Relaxed structures from a DFT study of SiI2N(C(CH3)(NCH3))(CH3) adsorbed on Ni/Si-terminated NiSi(010) (axes b < a < c)

They can include metastable forms and reference structures, such as a clean host or a free molecule. Learned potentials proposed many of the starting structures, and made any amorphous part.

A slab (C4H9I2N2Ni40Si41), relaxed in rev-vdW-DF2 with the first 32 atoms held:
98
Lattice="11.2008 0 0 -5.6004 10.3126 0 0 0 25" pbc="T T F"
Ni 1.742 0.04 6
Ni 7.342 0.04 6
Si -0.473 0.931 6
Si 5.128 0.931 6
Ni 1.058 2.618 6
Ni 6.659 2.618 6
Si 3.273 3.509 6
Si 8.873 3.509 6
Ni 1.742 5.196 6
Ni 7.343 5.196 6
Si -0.473 6.087 6
Si 5.128 6.087 6
Ni 1.058 7.774 6
Ni 6.659 7.774 6
Si -2.328 8.666 6
Si 3.273 8.666 6
Si 2.328 1.647 7.682
Si 7.928 1.647 7.682
Ni -1.058 2.538 7.682
Ni 4.542 2.538 7.682
Si 0.473 4.225 7.682
Si 6.073 4.225 7.682
Ni -1.742 5.117 7.682
Ni 3.858 5.117 7.682
Si -3.273 6.803 7.682
Si 2.328 6.803 7.682
Ni -1.058 7.695 7.682
Ni 4.542 7.695 7.682
Si 0.473 9.382 7.682
Si 6.073 9.382 7.682
Ni -1.742 10.273 7.682
Ni 3.858 10.273 7.682
Ni 1.761 0.035 9.321
Si -0.462 0.936 9.341
Si 5.149 0.939 9.335
Ni 7.352 5.205 9.348
Si 5.15 6.103 9.336
Si 3.269 8.682 9.339
Ni 7.344 0.058 9.352
Ni 1.055 2.627 9.369
Ni 6.668 2.639 9.379
Si 3.267 3.522 9.351
Si 8.865 3.507 9.35
Ni 1.731 5.208 9.391
Si -0.488 6.104 9.363
Ni 1.043 7.786 9.358
Ni 6.667 7.786 9.381
Si -2.311 8.647 9.372
Si 2.349 1.588 11.002
Ni -1.084 2.511 11.041
Ni 4.559 2.529 11.021
Si 0.388 4.218 11.02
Ni -1.765 5.111 11.038
Ni 3.896 5.143 11.003
Si 2.372 6.857 11.002
Ni 4.523 7.743 11.04
Si 0.464 9.36 11.028
Si 6.075 9.421 11.014
Ni -1.711 10.264 11
Ni 3.875 10.276 11.017
Si 7.935 1.642 11.075
Si 6.071 4.242 11.053
Si -3.267 6.789 11.07
Ni -1.09 7.68 11.115
Ni 1.744 5.258 12.407
Ni 1.043 2.617 12.494
Si 3.109 3.498 12.494
Ni 7.322 0.05 12.577
Ni 1.746 0.075 12.599
Si 5.194 6.168 12.597
Ni 1.061 7.786 12.56
Ni 6.675 7.875 12.552
Si -0.402 0.881 12.678
Si 5.206 0.89 12.658
Ni 6.652 2.661 12.672
Si 8.838 3.543 12.659
Ni 7.273 5.27 12.662
Si -0.424 6 12.718
Si -2.37 8.691 12.725
Si 3.198 8.662 12.713
N -0.937 5.361 14.273
C -1.893 4.283 14.433
Si 6.566 3.681 14.627
N 7.903 4.885 14.728
I 4.384 5.404 15.091
H 0.45 6.648 15.187
H -0.435 2.928 15.264
C -0.072 5.706 15.414
H -2.57 6.739 15.42
H 9.086 2.386 15.467
C -1.459 3.269 15.484
H 0.697 4.937 15.605
C 7.925 5.958 15.734
H 6.93 6.412 15.812
H -0.65 5.861 16.337
H -1.478 3.678 16.506
H -2.992 5.57 16.728
I 6.296 2.537 16.894

A slab (C4H9I2N2Ni40Si41), relaxed in rev-vdW-DF2 with the first 32 atoms held:
98
Lattice="11.2008 0 0 -5.6004 10.3126 0 0 0 25" pbc="T T F"
Ni 1.742 0.04 6
Ni 7.342 0.04 6
Si -0.473 0.931 6
Si 5.128 0.931 6
Ni 1.058 2.618 6
Ni 6.659 2.618 6
Si 3.273 3.509 6
Si 8.873 3.509 6
Ni 1.742 5.196 6
Ni 7.343 5.196 6
Si -0.473 6.087 6
Si 5.128 6.087 6
Ni 1.058 7.774 6
Ni 6.659 7.774 6
Si -2.328 8.666 6
Si 3.273 8.666 6
Si 2.328 1.647 7.682
Si 7.928 1.647 7.682
Ni -1.058 2.538 7.682
Ni 4.542 2.538 7.682
Si 0.473 4.225 7.682
Si 6.073 4.225 7.682
Ni -1.742 5.117 7.682
Ni 3.858 5.117 7.682
Si -3.273 6.803 7.682
Si 2.328 6.803 7.682
Ni -1.058 7.695 7.682
Ni 4.542 7.695 7.682
Si 0.473 9.382 7.682
Si 6.073 9.382 7.682
Ni -1.742 10.273 7.682
Ni 3.858 10.273 7.682
Si 5.19 0.925 9.289
Ni 1.016 2.628 9.338
Si 3.195 3.527 9.28
Ni 7.379 5.193 9.344
Si 5.142 6.127 9.334
Si -2.364 8.669 9.324
Ni 7.369 0.05 9.353
Ni 1.709 0.06 9.39
Si -0.495 0.937 9.365
Ni 6.699 2.638 9.358
Si 8.921 3.505 9.378
Ni 1.725 5.215 9.361
Si -0.466 6.049 9.373
Ni 1.064 7.781 9.401
Ni 6.659 7.795 9.384
Si 3.277 8.674 9.36
Ni 4.52 2.553 10.816
Ni 3.861 5.121 10.943
Ni -1.748 10.307 10.902
Si 2.328 1.723 11.023
Si 6.027 4.252 10.953
Si -3.194 6.749 11.004
Ni -1.048 7.687 10.966
Si 0.397 9.439 10.995
Si 7.937 1.642 11.064
Ni -1.065 2.487 11.123
Si 0.52 4.122 11.099
Ni -1.675 5.053 11.135
Si 2.359 6.796 11.055
Ni 4.492 7.719 11.072
Si 6.024 9.401 11.071
Ni 3.866 10.286 11.075
Ni 1.841 0.079 12.476
Ni 6.517 2.671 12.465
Ni 7.293 5.212 12.519
Ni 6.7 7.764 12.461
Ni 1.064 7.878 12.484
Ni 7.136 0.168 12.569
Si 3.393 3.445 12.637
Ni 1.831 5.192 12.574
Si -0.298 6.12 12.595
Si 5.199 6.056 12.59
Si -2.377 8.63 12.589
Si 4.971 0.999 12.664
Si 8.697 3.454 12.674
Si 3.13 8.856 12.716
Si -0.326 0.845 12.792
Ni 1.196 2.63 12.768
N 3.885 9.137 14.269
C 10.153 0.103 14.539
Si 9.297 2.756 14.809
H 3.207 7.288 14.967
H -4.79 9.41 15.07
N 9.181 1.072 15.158
I 0.583 3.594 15.162
H 4.956 7.533 15.2
C 3.971 8.039 15.229
C -5.449 10.194 15.474
H 0.744 0.798 15.576
H 2.155 10 15.856
C 8.353 0.529 16.239
H 3.778 8.363 16.262
I 7.954 4.124 16.407
H 5.425 9.89 16.481
H 7.66 1.298 16.599
H 8.958 0.186 17.096

A slab (C4H9I2N2Ni40Si41), relaxed in rev-vdW-DF2 with the first 32 atoms held:
98
Lattice="11.2008 0 0 -5.6004 10.3126 0 0 0 25" pbc="T T F"
Ni 1.742 0.04 6
Ni 7.342 0.04 6
Si -0.473 0.931 6
Si 5.128 0.931 6
Ni 1.058 2.618 6
Ni 6.659 2.618 6
Si 3.273 3.509 6
Si 8.873 3.509 6
Ni 1.742 5.196 6
Ni 7.343 5.196 6
Si -0.473 6.087 6
Si 5.128 6.087 6
Ni 1.058 7.774 6
Ni 6.659 7.774 6
Si -2.328 8.666 6
Si 3.273 8.666 6
Si 2.328 1.647 7.682
Si 7.928 1.647 7.682
Ni -1.058 2.538 7.682
Ni 4.542 2.538 7.682
Si 0.473 4.225 7.682
Si 6.073 4.225 7.682
Ni -1.742 5.117 7.682
Ni 3.858 5.117 7.682
Si -3.273 6.803 7.682
Si 2.328 6.803 7.682
Ni -1.058 7.695 7.682
Ni 4.542 7.695 7.682
Si 0.473 9.382 7.682
Si 6.073 9.382 7.682
Ni -1.742 10.273 7.682
Ni 3.858 10.273 7.682
Ni 1.758 0.031 9.324
Ni 7.344 0.053 9.336
Si 5.158 0.939 9.342
Si 3.239 3.531 9.328
Ni 7.363 5.21 9.325
Si 5.162 6.092 9.319
Si 3.252 8.703 9.311
Si -0.468 0.921 9.354
Ni 1.045 2.624 9.365
Si 8.874 3.499 9.352
Ni 1.721 5.217 9.398
Si -0.488 6.112 9.359
Ni 1.037 7.801 9.375
Ni 6.679 7.784 9.365
Si -2.322 8.63 9.368
Ni 6.682 2.637 9.453
Ni 4.55 7.733 10.916
Si 2.348 1.605 10.998
Ni -1.068 2.499 11.047
Ni 4.529 2.579 10.984
Si 0.397 4.22 11.038
Si 6.046 4.337 11.016
Ni -1.773 5.119 11.019
Ni 3.884 5.159 11.001
Si 2.372 6.86 10.989
Si -5.085 9.39 11.029
Ni -1.73 10.256 10.968
Si 7.983 1.532 11.07
Si -3.334 6.731 11.125
Ni -1.11 7.685 11.124
Si 0.487 9.384 11.085
Ni 3.908 10.224 11.067
Ni 6.664 2.675 12.446
Ni 1.746 5.274 12.442
Ni 1.059 2.631 12.512
Si 3.122 3.519 12.541
Ni 1.779 0.086 12.607
Si 5.157 0.938 12.568
Si 8.849 3.578 12.62
Ni 1.067 7.766 12.553
Ni 6.627 7.839 12.605
Si -0.362 0.88 12.676
Si -0.46 6.025 12.699
Si 5.017 6.241 12.704
Si 3.217 8.576 12.698
Si -2.408 8.664 12.707
Ni 7.292 0.051 12.766
Ni 7.11 5.218 12.791
N -1.104 5.511 14.254
C -1.874 4.28 14.429
Si 6.677 3.354 14.51
N 7.889 4.617 14.863
H -0.123 3.213 15.092
H 0.036 7.019 15.173
H 9.564 2.346 15.414
C -1.173 3.339 15.403
C -0.289 5.988 15.389
I 7.287 0.843 15.464
H 0.619 5.379 15.55
H -2.938 6.532 15.64
I 4.582 3.861 15.827
C 7.764 5.602 15.947
H 6.705 5.824 16.119
H -0.865 6.014 16.324
H -1.181 3.727 16.435
H 8.205 5.233 16.888

A slab (C4H9I2N2Ni40Si41), relaxed in rev-vdW-DF2 with the first 32 atoms held:
98
Lattice="11.2008 0 0 -5.6004 10.3126 0 0 0 25" pbc="T T F"
Ni 1.742 0.04 6
Ni 7.342 0.04 6
Si -0.473 0.931 6
Si 5.128 0.931 6
Ni 1.058 2.618 6
Ni 6.659 2.618 6
Si 3.273 3.509 6
Si 8.873 3.509 6
Ni 1.742 5.196 6
Ni 7.343 5.196 6
Si -0.473 6.087 6
Si 5.128 6.087 6
Ni 1.058 7.774 6
Ni 6.659 7.774 6
Si -2.328 8.666 6
Si 3.273 8.666 6
Si 2.328 1.647 7.682
Si 7.928 1.647 7.682
Ni -1.058 2.538 7.682
Ni 4.542 2.538 7.682
Si 0.473 4.225 7.682
Si 6.073 4.225 7.682
Ni -1.742 5.117 7.682
Ni 3.858 5.117 7.682
Si -3.273 6.803 7.682
Si 2.328 6.803 7.682
Ni -1.058 7.695 7.682
Ni 4.542 7.695 7.682
Si 0.473 9.382 7.682
Si 6.073 9.382 7.682
Ni -1.742 10.273 7.682
Ni 3.858 10.273 7.682
Si -0.432 0.901 9.335
Si 5.131 0.918 9.347
Ni 6.635 2.619 9.341
Si 3.268 3.508 9.347
Si 8.819 3.527 9.297
Si -0.45 6.112 9.316
Si -2.342 8.671 9.337
Ni 1.753 0.044 9.361
Ni 7.341 0.036 9.389
Ni 1.073 2.624 9.373
Ni 1.766 5.207 9.356
Ni 7.315 5.226 9.37
Si 5.113 6.111 9.377
Ni 1.069 7.794 9.351
Ni 6.658 7.804 9.376
Si 3.283 8.666 9.364
Ni -1.073 2.542 10.882
Ni -1.751 5.134 10.941
Si 7.987 1.651 10.984
Ni 4.498 2.512 11.026
Si 6.04 4.168 11.018
Si 0.403 4.269 10.958
Si 2.357 6.8 11.034
Ni -1.072 7.681 10.994
Ni -1.728 10.282 11.037
Ni 3.893 10.27 11.027
Si 2.317 1.607 11.076
Ni 3.871 5.091 11.086
Si -3.281 6.834 11.074
Ni 4.547 7.721 11.076
Si -5.076 9.404 11.136
Si 0.431 9.37 11.054
Ni 7.305 0.114 12.52
Ni 6.762 2.646 12.513
Ni 0.952 2.714 12.465
Ni 1.697 5.208 12.514
Ni 7.39 5.161 12.497
Ni 1.033 7.77 12.547
Si -0.462 0.992 12.648
Si 5.289 6.047 12.571
Si -2.365 8.68 12.563
Si 3.122 8.668 12.645
Si 5.145 1.009 12.716
Si 3.136 3.444 12.696
Si 8.926 3.468 12.652
Si -0.435 6.022 12.654
Ni 6.676 7.82 12.703
Ni 1.729 0.17 12.774
N 3.795 2.885 14.228
C 4.204 1.503 14.419
N 2.957 0.631 14.721
Si -2.38 9.174 14.809
H 3.345 4.75 15.065
C 3.956 3.865 15.306
H 6.051 2.13 15.355
H 1.779 2.247 15.401
H 5.004 4.202 15.412
I 6.523 8.178 15.397
H 5.728 0.402 15.529
C 5.254 1.391 15.531
C 2.095 1.256 15.753
H 1.196 0.647 15.898
H 3.611 3.482 16.278
H 4.836 1.566 16.535
H 2.617 1.353 16.72
I -0.939 8.238 16.654

A slab (C4H9I2N2Ni40Si41), relaxed in rev-vdW-DF2 with the first 32 atoms held:
98
Lattice="11.2008 0 0 -5.6004 10.3126 0 0 0 25" pbc="T T F"
Ni 1.742 0.04 6
Ni 7.342 0.04 6
Si -0.473 0.931 6
Si 5.128 0.931 6
Ni 1.058 2.618 6
Ni 6.659 2.618 6
Si 3.273 3.509 6
Si 8.873 3.509 6
Ni 1.742 5.196 6
Ni 7.343 5.196 6
Si -0.473 6.087 6
Si 5.128 6.087 6
Ni 1.058 7.774 6
Ni 6.659 7.774 6
Si -2.328 8.666 6
Si 3.273 8.666 6
Si 2.328 1.647 7.682
Si 7.928 1.647 7.682
Ni -1.058 2.538 7.682
Ni 4.542 2.538 7.682
Si 0.473 4.225 7.682
Si 6.073 4.225 7.682
Ni -1.742 5.117 7.682
Ni 3.858 5.117 7.682
Si -3.273 6.803 7.682
Si 2.328 6.803 7.682
Ni -1.058 7.695 7.682
Ni 4.542 7.695 7.682
Si 0.473 9.382 7.682
Si 6.073 9.382 7.682
Ni -1.742 10.273 7.682
Ni 3.858 10.273 7.682
Si 5.169 0.938 9.315
Ni 1.023 2.621 9.333
Si 3.229 3.529 9.296
Si 8.865 3.489 9.347
Ni 7.361 5.194 9.333
Si -0.446 6.097 9.336
Si 5.14 6.105 9.344
Si -2.364 8.674 9.325
Ni 7.372 0.049 9.353
Ni 1.714 0.052 9.374
Si 10.683 0.914 9.399
Ni 6.68 2.627 9.367
Ni 1.743 5.219 9.357
Ni 1.086 7.804 9.43
Ni 6.647 7.787 9.371
Si 3.308 8.691 9.386
Ni 4.533 2.578 10.902
Ni 3.859 -0.001 10.95
Si 2.35 1.715 10.983
Ni -1.101 2.526 11.049
Si 0.462 4.191 11.026
Si 6.097 4.221 11.02
Ni -1.719 5.097 10.995
Ni 3.9 5.1 10.992
Si -3.241 6.755 11.001
Ni -1.074 7.705 10.978
Si 0.431 9.478 11.021
Si 7.865 1.548 11.128
Si 2.393 6.78 11.053
Ni 4.535 7.694 11.094
Si 6.061 9.382 11.073
Ni 3.852 10.25 11.218
Ni 1.811 0.143 12.514
Ni 1.763 5.194 12.547
Ni 0.981 7.816 12.487
Ni 6.685 7.757 12.521
Si -2.455 8.657 12.524
Ni 6.597 2.643 12.591
Ni 1.144 2.692 12.596
Ni 7.373 5.214 12.591
Si -0.382 6.015 12.634
Si 5.235 5.996 12.645
Si -0.312 1.007 12.653
Si 4.937 1.072 12.671
Si 3.306 3.478 12.711
Si 8.781 3.479 12.661
Si 3.153 8.621 12.755
Ni 7.081 0.009 12.895
H 5.888 8.147 14.479
N 3.736 8.269 14.504
Si 0.77 8.761 14.467
H 5.177 9.784 14.599
C 5.056 8.741 14.926
I 7.688 0.74 15.389
C 3.073 7.494 15.389
N 1.741 7.545 15.469
H 1.345 5.492 15.831
I -1.355 9.082 15.828
H -0.041 6.58 16.028
H 5.149 8.724 16.02
H 3.461 5.522 16.085
H 4.895 6.554 16.061
C 1.035 6.481 16.199
C 3.823 6.544 16.276
H 1.224 6.557 17.28
H 3.655 6.759 17.343
